Relaxed structures from a DFT study of Zn substituting for Co at the Σ11 (113)[1-10] symmetric tilt grain boundary in fluorite CoSi2

They can include metastable forms and reference structures, such as a clean host or a free molecule. Learned potentials proposed many of the starting structures, and made any amorphous part.

A periodic cell (Co31Si64Zn), relaxed in r2SCAN:
96
Lattice="10.6311 0 0 0 10.6311 0 0 0 10.6311" pbc="T T T"
Si 1.31 1.331 1.328
Si 9.317 1.334 1.332
Si 1.324 3.991 1.328
Si 3.982 4.003 1.328
Si 6.645 4.005 1.332
Si 9.304 3.988 1.324
Si 1.326 6.64 1.324
Si 3.98 6.628 1.333
Si 6.646 6.626 1.327
Si 9.302 6.643 1.328
Si 1.309 9.301 1.332
Si 9.318 9.297 1.327
Si 3.907 1.409 1.407
Si 6.72 1.403 1.401
Si 3.909 9.223 1.4
Si 6.718 9.227 1.406
Co 2.657 0 2.653
Co 7.972 0.001 2.655
Co 5.313 2.657 2.654
Co 10.63 2.662 2.659
Co 2.652 5.316 2.659
Co 7.974 5.316 2.658
Co 5.314 7.974 2.654
Co 10.629 7.97 2.658
Si 1.324 1.331 3.989
Si 3.982 1.33 4
Si 6.644 1.334 4.003
Si 9.304 1.328 3.984
Si 1.327 3.986 3.984
Si 3.984 3.991 3.989
Si 6.643 3.988 3.985
Si 9.3 3.99 3.987
Si 1.324 6.646 3.988
Si 3.986 6.64 3.985
Si 6.641 6.643 3.989
Si 9.303 6.64 3.983
Si 1.326 9.3 3.984
Si 3.98 9.301 4.003
Si 6.647 9.297 3.999
Si 9.302 9.305 3.989
Co 5.314 0 5.313
Co 10.63 0 5.313
Co 2.653 2.661 5.314
Co 7.974 2.661 5.313
Co 5.314 5.316 5.313
Co 10.629 5.316 5.313
Co 2.653 7.97 5.313
Co 7.975 7.97 5.312
Si 1.326 1.326 6.637
Si 3.981 1.334 6.627
Si 6.647 1.33 6.623
Si 9.302 1.332 6.642
Si 1.325 3.991 6.643
Si 3.987 3.988 6.637
Si 6.641 3.991 6.641
Si 9.303 3.985 6.638
Si 1.328 6.641 6.638
Si 3.984 6.643 6.641
Si 6.643 6.64 6.637
Si 9.3 6.646 6.642
Si 1.324 9.303 6.641
Si 3.984 9.297 6.623
Si 6.645 9.301 6.626
Si 9.304 9.3 6.637
Co 2.656 -0.001 7.971
Co 7.971 0 7.972
Co 5.314 2.657 7.972
Co 10.63 2.661 7.967
Co 2.653 5.316 7.968
Co 7.975 5.316 7.967
Co 5.314 7.973 7.972
Co 10.629 7.969 7.967
Si 3.909 1.404 9.22
Si 6.718 1.407 9.225
Si 3.907 9.228 9.225
Si 6.721 9.223 9.219
Si 1.31 1.334 9.298
Si 9.319 1.33 9.293
Si 1.326 3.988 9.297
Si 3.981 4.005 9.299
Si 6.647 4.003 9.293
Si 9.302 3.991 9.302
Si 1.323 6.643 9.302
Si 3.983 6.626 9.294
Si 6.646 6.628 9.298
Si 9.304 6.64 9.298
Si 1.311 9.297 9.294
Si 9.317 9.3 9.298
Zn 5.314 0 10.628
Co 10.629 0 10.628
Co 2.657 2.657 10.629
Co 7.971 2.657 10.628
Co 5.314 5.316 10.629
Co 10.629 5.315 10.628
Co 2.657 7.973 10.628
Co 7.97 7.975 10.628

A periodic cell (Co59Si120Zn), relaxed in r2SCAN with the first 26 atoms held:
180
Lattice="9.3966 6.233 0 -5.638 6.233 0 0 0 24.167" pbc="T T T"
Si -1.751 3.025 0.036
Si 1.753 2.995 0.038
Si 3.632 9.229 0.038
Si 0.128 9.258 0.036
Si -3.774 4.719 1.103
Si 3.744 4.719 1.103
Si 0.012 4.784 1.135
Si 1.891 11.017 1.135
Si -1.89 6.442 1.382
Si 5.627 6.442 1.382
Si 0.009 0.153 1.489
Si 1.889 6.386 1.489
Si 1.903 6.186 22.574
Si 3.783 12.419 22.574
Si -1.891 6.326 22.694
Si 5.626 6.326 22.694
Co -0.003 2.228 22.853
Co 1.876 8.461 22.853
Si -3.765 4.527 23.04
Si 3.752 4.527 23.04
Si -0.001 4.692 23.037
Si 1.878 10.925 23.037
Co -3.831 6.83 24.094
Co 3.687 6.83 24.094
Co 0.06 6.886 24.142
Co 7.578 6.886 24.142
Co 1.869 4.045 2.049
Co -1.874 4.11 2.027
Co 5.644 4.11 2.027
Co 3.749 10.28 2.051
Si 1.881 1.767 2.283
Si -0.002 8.034 2.281
Si 3.763 8.002 2.284
Si 7.516 8.034 2.281
Si -0.015 3.488 3.279
Si 3.767 3.488 3.263
Si 1.869 9.727 3.282
Si 5.646 9.726 3.27
Co -1.876 7.443 3.444
Co -0.004 1.215 3.477
Co 5.643 7.447 3.451
Co 1.876 7.451 3.477
Si -1.883 5.204 4.044
Si 1.873 5.198 4.035
Si 5.641 5.206 4.043
Si 3.759 11.43 4.04
Si -3.754 6.884 4.713
Si -0.008 6.895 4.733
Si 3.764 6.888 4.715
Si 7.511 6.899 4.739
Co -3.758 4.635 5.245
Co -0.009 4.637 5.24
Co 3.756 4.633 5.228
Co 1.88 10.875 5.248
Si -0.009 2.334 5.544
Si -1.877 8.559 5.533
Si 1.874 8.57 5.54
Si 5.643 8.563 5.541
Si -1.883 4.069 6.432
Si 1.873 4.052 6.396
Si 5.635 4.064 6.409
Si 3.759 10.304 6.422
Co 1.877 1.751 6.713
Co -0.005 8.004 6.749
Co 3.755 7.996 6.721
Co 7.516 8.007 6.763
Si -3.767 5.743 7.239
Si -0.01 5.748 7.218
Si 3.747 5.756 7.196
Si 7.531 5.752 7.226
Si 0.005 1.206 7.946
Si -1.89 7.425 7.934
Si 1.879 7.439 7.927
Si 5.629 7.442 7.943
Co -1.88 5.193 8.498
Co 1.855 5.176 8.454
Co 5.641 5.192 8.465
Co 3.758 11.431 8.505
Si -1.878 2.912 8.728
Si 1.868 2.858 8.662
Si 0.003 9.127 8.714
Si 3.763 9.12 8.663
Si 3.803 4.532 9.468
Si 1.815 10.865 9.642
Si -3.689 4.631 9.683
Si -0.058 4.617 9.658
Co 0.037 2.351 10.007
Co -1.907 8.505 9.988
Co 1.906 8.595 9.991
Co 5.61 8.562 9.999
Si 1.778 6.347 10.368
Si -0.048 0.074 10.491
Si 5.689 6.244 10.473
Si -1.851 6.143 10.602
Co 1.958 4.091 10.76
Co 3.75 10.266 10.777
Si 1.876 1.532 10.933
Si 3.757 7.845 10.956
Si -0.002 7.981 10.961
Si 7.522 7.987 10.954
Co -3.815 5.608 12.044
Co 0.108 5.68 12.01
Co 7.54 5.687 12.012
Si 3.52 2.999 12.145
Si 0.174 3.29 12.116
Zn 3.705 5.456 12.059
Si 1.958 9.549 12.123
Si 5.541 9.503 12.115
Si 1.865 1.427 13.227
Si 3.727 7.736 13.215
Si 0.005 7.776 13.191
Si 7.538 7.803 13.178
Si -1.857 6.005 13.457
Si 5.724 6.1 13.605
Si 3.73 12.329 13.56
Si 1.817 6.174 13.693
Co 0.017 2.208 14.127
Co 5.62 8.387 14.115
Co 1.881 8.474 14.143
Co -1.889 8.314 14.164
Si -3.759 4.459 14.38
Si 0 4.47 14.396
Si 1.891 10.724 14.413
Si 3.775 4.337 14.543
Si 1.875 2.731 15.4
Si -1.884 2.756 15.369
Si -0.004 8.971 15.396
Si 3.77 9.009 15.385
Co -1.88 5.029 15.544
Co 1.89 5.023 15.591
Co 5.643 5.025 15.587
Co 3.771 11.287 15.571
Si 0.007 1.064 16.14
Si 1.885 7.293 16.148
Si 5.638 7.282 16.148
Si -1.882 7.259 16.184
Si -3.75 5.588 16.842
Si -0.004 5.591 16.828
Si 7.524 5.604 16.834
Si 3.769 5.598 16.873
Co 3.763 7.855 17.348
Co 7.518 7.853 17.337
Co 1.881 1.609 17.37
Co 0.004 7.838 17.355
Si -1.882 3.922 17.644
Si 3.767 10.158 17.648
Si 1.885 3.909 17.665
Si 5.636 3.91 17.668
Si -0.005 2.188 18.527
Si -1.872 8.413 18.546
Si 1.884 8.423 18.527
Si 5.644 8.419 18.533
Co 0.001 4.498 18.824
Co 1.885 10.732 18.823
Co -3.754 4.483 18.859
Co 3.76 4.481 18.869
Si 3.753 6.741 19.343
Si 7.526 6.745 19.338
Si -3.766 6.738 19.353
Si 0.009 6.74 19.351
Si -1.871 5.054 20.049
Si 1.875 5.055 20.048
Si 3.758 11.287 20.046
Si 5.648 5.056 20.051
Co -0.002 1.067 20.599
Co -1.876 7.288 20.603
Co 1.882 7.302 20.597
Co 5.642 7.292 20.593
Si 3.764 3.344 20.836
Si -0.008 3.383 20.768
Si 1.876 9.619 20.768
Si 5.643 9.58 20.831
Si 1.951 1.623 21.772
Si -0.078 7.878 21.788
Si 3.832 7.857 21.769
Si 7.437 7.877 21.788
Co 1.85 3.908 22.086
Co -1.855 3.958 22.099
Co 5.663 3.959 22.099
Co 3.73 10.141 22.086

A periodic cell (Co59Si120Zn), relaxed in r2SCAN with the first 26 atoms held:
180
Lattice="9.3966 6.233 0 -5.638 6.233 0 0 0 24.167" pbc="T T T"
Si -1.751 3.025 0.036
Si 1.753 2.995 0.038
Si 3.632 9.229 0.038
Si 0.128 9.258 0.036
Si -3.774 4.719 1.103
Si 3.744 4.719 1.103
Si 0.012 4.784 1.135
Si 1.891 11.017 1.135
Si -1.89 6.442 1.382
Si 5.627 6.442 1.382
Si 0.009 0.153 1.489
Si 1.889 6.386 1.489
Si 1.903 6.186 22.574
Si 3.783 12.419 22.574
Si -1.891 6.326 22.694
Si 5.626 6.326 22.694
Co -0.003 2.228 22.853
Co 1.876 8.461 22.853
Si -3.765 4.527 23.04
Si 3.752 4.527 23.04
Si -0.001 4.692 23.037
Si 1.878 10.925 23.037
Co -3.831 6.83 24.094
Co 3.687 6.83 24.094
Co 0.06 6.886 24.142
Co 7.578 6.886 24.142
Co -1.872 4.11 2.026
Co 5.644 4.109 2.026
Co 3.75 10.278 2.05
Co 1.869 4.045 2.051
Si 1.883 1.767 2.284
Si 0 8.033 2.28
Si 3.761 8.001 2.284
Si 7.517 8.034 2.281
Si -0.013 3.494 3.284
Si 3.768 3.488 3.265
Si 1.868 9.72 3.277
Si 5.65 9.722 3.264
Co -1.874 7.444 3.445
Co 5.643 7.445 3.446
Co -0.002 1.218 3.48
Co 1.877 7.446 3.475
Si -1.874 5.204 4.043
Si 1.875 5.196 4.04
Si 5.638 5.203 4.04
Si 3.76 11.43 4.035
Si -3.75 6.884 4.715
Si -0.006 6.895 4.734
Si 3.766 6.882 4.713
Si 7.511 6.897 4.736
Co -3.751 4.632 5.232
Co 3.758 4.631 5.234
Co 1.877 10.868 5.236
Co -0.003 4.641 5.254
Si -0.002 2.337 5.545
Si -1.873 8.558 5.535
Si 1.878 8.563 5.541
Si 5.644 8.561 5.535
Si -1.882 4.075 6.433
Si 1.88 4.061 6.417
Si 5.633 4.057 6.409
Si 3.764 10.284 6.394
Co 1.884 1.757 6.717
Co 3.762 7.98 6.718
Co 0 7.997 6.751
Co 7.515 8.013 6.759
Si -3.749 5.748 7.214
Si 0.007 5.743 7.244
Si 3.745 5.739 7.22
Si 7.529 5.76 7.191
Si 0.008 1.213 7.926
Si -1.884 7.432 7.947
Si 1.884 7.419 7.93
Si 5.636 7.439 7.947
Co 3.779 11.411 8.447
Co -1.883 5.202 8.504
Co 1.881 5.175 8.495
Co 5.631 5.189 8.462
Si -1.887 2.92 8.726
Si 1.894 2.871 8.663
Si -0.017 9.115 8.721
Si 3.78 9.098 8.658
Si 1.837 10.762 9.438
Si -3.694 4.614 9.678
Si -0.066 4.644 9.671
Si 3.833 4.596 9.659
Co 0.027 2.367 9.991
Co -1.893 8.528 10.008
Co 1.913 8.549 9.973
Co 5.61 8.553 10.022
Si 0.059 0.115 10.355
Si 5.618 6.213 10.478
Si 1.859 6.283 10.479
Si -1.876 6.163 10.609
Co 1.898 4.018 10.768
Co 3.682 10.333 10.754
Si 3.759 7.777 10.941
Si 1.892 1.586 10.953
Si 0.012 7.949 10.958
Si 7.53 8.002 10.952
Zn 7.592 5.543 12.022
Co 0.073 5.666 12.007
Si 3.677 3.24 12.121
Si 0.145 3.299 12.127
Co 3.744 5.601 12.067
Co -3.87 5.653 12.076
Si 2.09 9.285 12.137
Si 5.42 9.53 12.116
Si 1.878 1.521 13.215
Si 3.739 7.686 13.22
Si 0.016 7.752 13.195
Si 7.546 7.813 13.194
Si -1.884 6.054 13.469
Si 1.878 6.07 13.569
Si 5.584 6.08 13.607
Si -5.59 6.184 13.71
Co 0.013 2.248 14.15
Co -1.878 8.38 14.123
Co 5.63 8.395 14.1
Co 1.889 8.396 14.178
Si 3.751 4.437 14.404
Si -3.755 4.46 14.394
Si -0.011 4.515 14.389
Si 1.864 10.624 14.54
Si -1.895 2.782 15.375
Si 1.9 2.764 15.396
Si -0.017 8.974 15.387
Si 3.779 8.982 15.399
Co -1.891 5.056 15.549
Co 1.879 5.035 15.581
Co 5.621 5.031 15.591
Co 3.758 11.264 15.6
Si 5.635 7.287 16.145
Si 0.003 1.07 16.151
Si -1.88 7.289 16.153
Si 1.876 7.277 16.171
Si -0.009 5.602 16.822
Si -3.752 5.598 16.855
Si 3.754 5.591 16.861
Si 7.508 5.613 16.853
Co 7.513 7.863 17.338
Co 1.88 1.618 17.356
Co -0.004 7.849 17.359
Co 3.764 7.846 17.359
Si -1.887 3.935 17.644
Si 1.883 3.921 17.656
Si 5.628 3.915 17.668
Si 3.762 10.147 17.668
Si -0.004 2.195 18.525
Si -1.882 8.419 18.542
Si 1.881 8.423 18.532
Si 5.642 8.42 18.539
Co -0.003 4.502 18.82
Co 1.877 10.734 18.831
Co -3.757 4.485 18.863
Co 3.756 4.484 18.871
Si -3.766 6.743 19.347
Si 0.005 6.744 19.348
Si 3.751 6.741 19.349
Si 7.523 6.748 19.339
Si 1.871 5.056 20.047
Si 3.754 11.291 20.048
Si -1.873 5.056 20.05
Si 5.642 5.057 20.055
Co -0.001 1.071 20.594
Co -1.878 7.291 20.601
Co 1.878 7.301 20.6
Co 5.641 7.293 20.598
Si 3.763 3.345 20.836
Si -0.009 3.387 20.767
Si 1.872 9.617 20.77
Si 5.644 9.581 20.833
Si 1.95 1.624 21.77
Si -0.08 7.878 21.79
Si 3.83 7.858 21.77
Si 7.438 7.879 21.788
Co 1.849 3.908 22.085
Co -1.854 3.96 22.1
Co 5.662 3.959 22.101
Co 3.729 10.141 22.085

A periodic cell (Co59Si120Zn), relaxed in r2SCAN with the first 26 atoms held:
180
Lattice="9.3966 6.233 0 -5.638 6.233 0 0 0 24.167" pbc="T T T"
Si -1.751 3.025 0.036
Si 1.753 2.995 0.038
Si 3.632 9.229 0.038
Si 0.128 9.258 0.036
Si -3.774 4.719 1.103
Si 3.744 4.719 1.103
Si 0.012 4.784 1.135
Si 1.891 11.017 1.135
Si -1.89 6.442 1.382
Si 5.627 6.442 1.382
Si 0.009 0.153 1.489
Si 1.889 6.386 1.489
Si 1.903 6.186 22.574
Si 3.783 12.419 22.574
Si -1.891 6.326 22.694
Si 5.626 6.326 22.694
Co -0.003 2.228 22.853
Co 1.876 8.461 22.853
Si -3.765 4.527 23.04
Si 3.752 4.527 23.04
Si -0.001 4.692 23.037
Si 1.878 10.925 23.037
Co -3.831 6.83 24.094
Co 3.687 6.83 24.094
Co 0.06 6.886 24.142
Co 7.578 6.886 24.142
Co -1.872 4.11 2.032
Co 5.643 4.109 2.032
Co 1.87 4.045 2.051
Co 3.749 10.28 2.054
Si 1.884 1.765 2.282
Si 0 8.032 2.281
Si 3.763 8.002 2.285
Si 7.516 8.031 2.281
Si -0.012 3.487 3.286
Si 3.767 3.487 3.27
Si 1.868 9.731 3.286
Si 5.648 9.724 3.274
Co 5.644 7.442 3.449
Co -0.001 1.213 3.477
Co -1.875 7.439 3.45
Co 1.878 7.449 3.481
Si 1.878 5.198 4.028
Si 5.636 5.2 4.049
Si 3.759 11.423 4.05
Si -1.872 5.195 4.051
Si -3.755 6.868 4.706
Si -0.005 6.89 4.724
Si 3.769 6.886 4.705
Si 7.513 6.89 4.736
Co -3.749 4.627 5.255
Co 0.006 4.625 5.267
Co 3.752 4.624 5.254
Co 1.872 10.877 5.264
Si -0.012 2.304 5.547
Si -1.873 8.541 5.531
Si 1.881 8.578 5.529
Si 5.657 8.556 5.537
Si 1.88 3.957 6.346
Si -1.887 4.042 6.446
Si 5.642 4.058 6.44
Si 3.76 10.3 6.427
Co 1.881 1.706 6.723
Co 3.773 8.002 6.711
Co -0.004 8.009 6.751
Co 7.517 7.983 6.768
Si -0.091 5.777 7.182
Si 3.866 5.789 7.169
Si -3.757 5.703 7.267
Si 7.513 5.722 7.269
Si 1.893 7.542 7.89
Si -0.01 1.158 7.95
Si -1.88 7.413 7.956
Si 5.646 7.429 7.966
Co -1.843 5.178 8.54
Zn 1.9 5.207 8.494
Co 5.603 5.172 8.544
Co 3.756 11.391 8.517
Si 1.88 2.713 8.688
Si -1.88 2.877 8.741
Si -0.014 9.108 8.747
Si 3.785 9.086 8.685
Si -3.687 4.593 9.692
Si 1.812 10.807 9.675
Si 3.994 4.529 9.924
Si -0.213 4.561 9.893
Co 0.028 2.309 10.008
Co -1.911 8.48 10.032
Co 1.903 8.467 10
Co 5.633 8.512 10.02
Si -0.026 0.031 10.505
Co 1.885 4.063 10.621
Si 5.694 6.165 10.645
Si -1.915 6.151 10.663
Si 1.867 6.293 10.81
Co 3.752 10.215 10.773
Si 1.86 1.554 10.993
Si 3.791 7.787 10.971
Si -0.011 7.916 10.973
Si 7.532 7.926 10.972
Co 7.593 5.643 12.022
Si 0.113 3.224 12.135
Si 3.62 3.197 12.138
Co -3.84 5.6 12.068
Co 0.02 5.619 12.079
Co 3.728 5.565 12.105
Si 2.005 9.478 12.127
Si 5.517 9.462 12.131
Si 1.857 1.469 13.245
Si 3.756 7.707 13.236
Si -0.001 7.78 13.207
Si 7.536 7.764 13.203
Si -1.89 6.048 13.509
Si 5.662 6.045 13.505
Si 1.868 6.109 13.614
Si 3.742 12.331 13.595
Co -1.896 8.38 14.135
Co 1.887 8.43 14.143
Co 5.637 8.377 14.128
Co 0.006 2.207 14.158
Si -3.762 4.449 14.39
Si -0.004 4.485 14.392
Si 3.756 4.453 14.395
Si 1.878 10.709 14.392
Si -1.891 2.764 15.375
Si 1.885 2.767 15.393
Si -0.009 8.997 15.375
Si 3.769 8.994 15.386
Co -1.89 5.042 15.558
Co 1.88 5.041 15.59
Co 5.636 5.039 15.558
Co 3.761 11.271 15.583
Si 0.001 1.057 16.151
Si -1.884 7.283 16.156
Si 1.88 7.295 16.15
Si 5.636 7.283 16.15
Si -3.757 5.593 16.848
Si -0.009 5.605 16.822
Si 3.765 5.594 16.844
Si 7.512 5.603 16.822
Co -0.003 7.856 17.345
Co 7.515 7.853 17.346
Co 1.88 1.617 17.358
Co 3.761 7.85 17.355
Si -1.887 3.925 17.646
Si 5.632 3.927 17.647
Si 1.883 3.921 17.655
Si 3.763 10.154 17.651
Si -0.003 2.194 18.525
Si -1.877 8.421 18.537
Si 1.878 8.427 18.524
Si 5.641 8.419 18.536
Co -0.002 4.503 18.82
Co 1.879 10.735 18.821
Co -3.758 4.484 18.862
Co 3.76 4.485 18.861
Si -3.767 6.741 19.344
Si 0.006 6.746 19.339
Si 3.751 6.741 19.343
Si 7.524 6.745 19.34
Si -1.873 5.056 20.049
Si 1.873 5.056 20.043
Si 5.644 5.056 20.048
Si 3.753 11.288 20.044
Co -0.001 1.07 20.596
Co -1.877 7.291 20.596
Co 1.879 7.303 20.595
Co 5.641 7.291 20.596
Si 3.764 3.348 20.831
Si -0.008 3.386 20.765
Si 1.872 9.62 20.766
Si 5.643 9.58 20.831
Si 1.951 1.624 21.77
Si -0.079 7.878 21.787
Si 3.83 7.857 21.768
Si 7.438 7.878 21.788
Co 1.85 3.908 22.084
Co -1.854 3.959 22.099
Co 5.662 3.959 22.099
Co 3.729 10.141 22.085

A periodic cell (Co59Si120Zn), relaxed in r2SCAN with the first 26 atoms held:
180
Lattice="9.3966 6.233 0 -5.638 6.233 0 0 0 24.167" pbc="T T T"
Si -1.751 3.025 0.036
Si 1.753 2.995 0.038
Si 3.632 9.229 0.038
Si 0.128 9.258 0.036
Si -3.774 4.719 1.103
Si 3.744 4.719 1.103
Si 0.012 4.784 1.135
Si 1.891 11.017 1.135
Si -1.89 6.442 1.382
Si 5.627 6.442 1.382
Si 0.009 0.153 1.489
Si 1.889 6.386 1.489
Si 1.903 6.186 22.574
Si 3.783 12.419 22.574
Si -1.891 6.326 22.694
Si 5.626 6.326 22.694
Co -0.003 2.228 22.853
Co 1.876 8.461 22.853
Si -3.765 4.527 23.04
Si 3.752 4.527 23.04
Si -0.001 4.692 23.037
Si 1.878 10.925 23.037
Co -3.831 6.83 24.094
Co 3.687 6.83 24.094
Co 0.06 6.886 24.142
Co 7.578 6.886 24.142
Co -1.873 4.108 2.028
Co 5.644 4.108 2.028
Co 1.87 4.044 2.051
Co 3.749 10.278 2.051
Si 1.882 1.765 2.285
Si 0 8.031 2.282
Si 3.763 7.999 2.286
Si 7.516 8.031 2.282
Si -0.012 3.488 3.284
Si 3.768 3.487 3.269
Si 1.868 9.722 3.285
Si 5.648 9.721 3.269
Co -1.874 7.441 3.447
Co 5.644 7.441 3.449
Co -0.003 1.212 3.478
Co 1.878 7.446 3.478
Si -1.877 5.198 4.048
Si 1.879 5.192 4.042
Si 5.641 5.199 4.048
Si 3.757 11.425 4.043
Si -3.753 6.877 4.713
Si -0.005 6.889 4.735
Si 3.766 6.878 4.716
Si 7.512 6.889 4.739
Co -3.757 4.627 5.242
Co 3.761 4.627 5.242
Co -0.002 4.633 5.252
Co 1.878 10.867 5.255
Si -0.005 2.327 5.547
Si -1.873 8.553 5.538
Si 1.878 8.56 5.546
Si 5.646 8.554 5.54
Si -1.881 4.058 6.431
Si 1.88 4.051 6.416
Si 5.636 4.059 6.429
Si 3.761 10.286 6.42
Co 1.879 1.742 6.713
Co 3.763 7.977 6.717
Co 0 7.994 6.752
Co 7.517 7.994 6.759
Si -3.763 5.733 7.235
Si 0.008 5.737 7.238
Si 3.754 5.734 7.234
Si 7.529 5.737 7.242
Si 0.006 1.188 7.941
Si -1.885 7.418 7.935
Si 1.886 7.419 7.931
Si 5.633 7.422 7.944
Co -1.88 5.181 8.492
Co 1.88 5.172 8.488
Co 5.637 5.182 8.495
Co 3.765 11.406 8.495
Si -1.883 2.892 8.731
Si 1.885 2.855 8.659
Si -0.004 9.126 8.721
Si 3.772 9.089 8.663
Si -3.676 4.593 9.682
Si -0.069 4.614 9.66
Si 3.834 4.591 9.67
Si 1.818 10.845 9.654
Co 0.033 2.33 9.989
Co -1.904 8.507 9.986
Co 5.616 8.509 10.008
Co 1.911 8.56 9.975
Si -0.015 0.056 10.472
Si 1.859 6.285 10.464
Si -1.868 6.14 10.592
Si 5.654 6.166 10.559
Co 1.88 4.012 10.747
Co 3.773 10.245 10.755
Si 1.885 1.544 10.938
Si 3.756 7.786 10.946
Si 0.006 7.931 10.92
Si 7.532 7.957 10.949
Co 3.678 5.58 12.043
Co 7.61 5.638 11.99
Co 0.068 5.657 11.999
Si 3.627 3.19 12.073
Si 0.132 3.26 12.109
Co -3.799 5.581 12.065
Si 5.519 9.442 12.117
Si 2.008 9.454 12.075
Si 0.004 7.771 13.147
Si 1.887 1.469 13.203
Si 3.723 7.688 13.215
Si 7.547 7.761 13.179
Si 5.654 6.028 13.255
Si -1.866 6.033 13.464
Si 3.787 12.348 13.545
Si 1.837 6.115 13.555
Co 0.024 2.201 14.123
Co 5.625 8.301 14.117
Co -1.873 8.394 14.11
Co 1.866 8.465 14.13
Si 3.652 4.447 14.242
Si 1.98 10.733 14.23
Si -3.756 4.419 14.367
Si -0.001 4.475 14.374
Si -1.873 2.759 15.348
Si 1.893 2.758 15.374
Si -0.02 8.871 15.385
Si 3.759 9 15.367
Co -1.889 5.028 15.528
Zn 5.63 5.076 15.513
Co 3.754 11.279 15.55
Co 1.897 5.048 15.557
Si 0.022 1.078 16.127
Si -1.895 7.259 16.133
Si 1.875 7.3 16.133
Si 5.636 7.409 16.21
Si -3.754 5.59 16.824
Si -0.009 5.577 16.801
Si 3.664 5.65 16.909
Si 7.618 5.659 16.876
Co 1.886 1.616 17.345
Co 7.526 7.872 17.345
Co -0.008 7.809 17.356
Co 3.752 7.872 17.359
Si -1.884 3.937 17.638
Si 1.871 3.909 17.641
Si 3.773 10.161 17.642
Si 5.63 3.825 17.724
Si 0.008 2.195 18.524
Si -1.887 8.396 18.543
Si 1.875 8.411 18.535
Si 5.645 8.441 18.554
Co 0.002 4.501 18.816
Co 3.771 4.482 18.835
Co 1.863 10.735 18.793
Co -3.759 4.497 18.852
Si -3.767 6.747 19.344
Si 7.525 6.754 19.349
Si 0.003 6.734 19.36
Si 3.751 6.749 19.356
Si -1.873 5.058 20.046
Si 1.879 5.054 20.041
Si 3.747 11.29 20.038
Si 5.645 5.067 20.064
Co -0.002 1.07 20.595
Co -1.879 7.294 20.603
Co 1.881 7.301 20.598
Co 5.64 7.298 20.594
Si 3.764 3.349 20.826
Si -0.009 3.387 20.764
Si 1.872 9.623 20.76
Si 5.643 9.591 20.831
Si 1.949 1.623 21.771
Si -0.079 7.877 21.792
Si 3.831 7.86 21.773
Si 7.438 7.881 21.789
Co 1.851 3.909 22.078
Co -1.855 3.961 22.097
Co 5.663 3.96 22.095
Co 3.727 10.145 22.078
